Relaxed structures from a DFT study of CH3CN adsorbed on Co(0001)

They can include metastable forms and reference structures, such as a clean host or a free molecule. Learned potentials proposed many of the starting structures, and made any amorphous part.

A slab (C2Co64H3N, net moment 103.3 μB), relaxed in rev-vdW-DF2 with the first 32 atoms held:
70
Lattice="9.913 0 0 -4.9565 8.5849 0 0 0 22.5" pbc="T T F"
Co 0 1.431 6
Co 2.478 1.431 6
Co 4.957 1.431 6
Co 7.435 1.431 6
Co -1.239 3.577 6
Co 1.239 3.577 6
Co 3.717 3.577 6
Co 6.196 3.577 6
Co -2.478 5.723 6
Co 0 5.723 6
Co 2.478 5.723 6
Co 4.957 5.723 6
Co -3.717 7.87 6
Co -1.239 7.87 6
Co 1.239 7.87 6
Co 3.717 7.87 6
Co 1.239 0.715 8.001
Co 3.717 0.715 8.001
Co 6.196 0.715 8.001
Co 8.674 0.715 8.001
Co 0 2.862 8.001
Co 2.478 2.862 8.001
Co 4.957 2.862 8.001
Co 7.435 2.862 8.001
Co -1.239 5.008 8.001
Co 1.239 5.008 8.001
Co 3.717 5.008 8.001
Co 6.196 5.008 8.001
Co -2.478 7.154 8.001
Co 0 7.154 8.001
Co 2.478 7.154 8.001
Co 4.957 7.154 8.001
Co 0.008 1.426 10.03
Co 2.484 1.426 10.029
Co -1.228 3.577 10.029
Co 1.246 3.575 10.033
Co 3.72 3.578 10.029
Co 6.202 3.574 10.043
Co 0.009 5.727 10.035
Co 2.483 5.726 10.036
Co -3.71 7.861 10.035
Co -1.236 7.861 10.03
Co 1.246 7.879 10.046
Co 3.728 7.861 10.033
Co 4.965 1.428 10.054
Co 7.44 1.427 10.056
Co -2.483 5.708 10.052
Co 4.973 5.71 10.052
Co 1.244 0.705 11.972
Co 3.694 0.688 11.967
Co 8.707 0.689 11.969
Co 4.872 2.822 12.022
Co 7.532 2.825 12.027
Co 0.015 2.851 11.968
Co 2.474 2.852 11.967
Co -1.196 5.023 11.966
Co 1.244 5.007 11.976
Co 3.684 5.025 11.967
Co -2.477 7.139 11.971
Co 4.966 7.141 11.973
Co 0.007 7.17 11.975
Co 2.479 7.17 11.977
Co 6.201 0.747 12.062
Co 6.198 5.013 12.073
N 6.2 3.554 13.265
C 6.189 2.257 13.504
H 6.197 0.551 14.842
C 6.174 1.648 14.882
H 5.258 1.965 15.405
H 7.05 2.005 15.446

A slab (C2Co64H3N, net moment 103.2 μB), relaxed in rev-vdW-DF2 with the first 32 atoms held:
70
Lattice="9.913 0 0 -4.9565 8.5849 0 0 0 22.5" pbc="T T F"
Co 0 1.431 6
Co 2.478 1.431 6
Co 4.957 1.431 6
Co 7.435 1.431 6
Co -1.239 3.577 6
Co 1.239 3.577 6
Co 3.717 3.577 6
Co 6.196 3.577 6
Co -2.478 5.723 6
Co 0 5.723 6
Co 2.478 5.723 6
Co 4.957 5.723 6
Co -3.717 7.87 6
Co -1.239 7.87 6
Co 1.239 7.87 6
Co 3.717 7.87 6
Co 1.239 0.715 8.001
Co 3.717 0.715 8.001
Co 6.196 0.715 8.001
Co 8.674 0.715 8.001
Co 0 2.862 8.001
Co 2.478 2.862 8.001
Co 4.957 2.862 8.001
Co 7.435 2.862 8.001
Co -1.239 5.008 8.001
Co 1.239 5.008 8.001
Co 3.717 5.008 8.001
Co 6.196 5.008 8.001
Co -2.478 7.154 8.001
Co 0 7.154 8.001
Co 2.478 7.154 8.001
Co 4.957 7.154 8.001
Co 0.019 1.427 10.047
Co 7.448 1.427 10.031
Co -1.238 3.572 10.035
Co 1.239 3.575 10.025
Co 6.189 3.563 10.047
Co -2.476 5.715 10.034
Co 0.005 5.717 10.031
Co 2.484 5.719 10.028
Co 4.968 5.724 10.031
Co -3.704 7.877 10.046
Co -1.233 7.859 10.024
Co 1.246 7.862 10.028
Co 3.728 7.867 10.036
Co 2.491 1.43 10.053
Co 4.966 1.431 10.059
Co 3.729 3.572 10.057
Co 3.746 0.621 12.029
Co 1.264 0.725 12.045
Co 6.238 0.689 11.966
Co 8.695 0.714 11.973
Co 7.43 2.849 11.975
Co -0.025 2.869 11.968
Co 2.419 2.929 12.03
Co -1.239 5.002 11.976
Co 1.24 5.011 11.965
Co 3.721 5.049 11.966
Co 6.186 4.999 11.973
Co -2.48 7.119 11.967
Co 0.01 7.145 11.965
Co 2.488 7.154 11.969
Co 4.973 7.164 11.972
Co 4.962 2.858 12.084
N 3.705 2.132 13.296
C 2.579 1.478 13.491
H 1.059 0.603 14.768
C 2.011 1.143 14.846
H 2.734 0.517 15.393
H 1.845 2.075 15.407
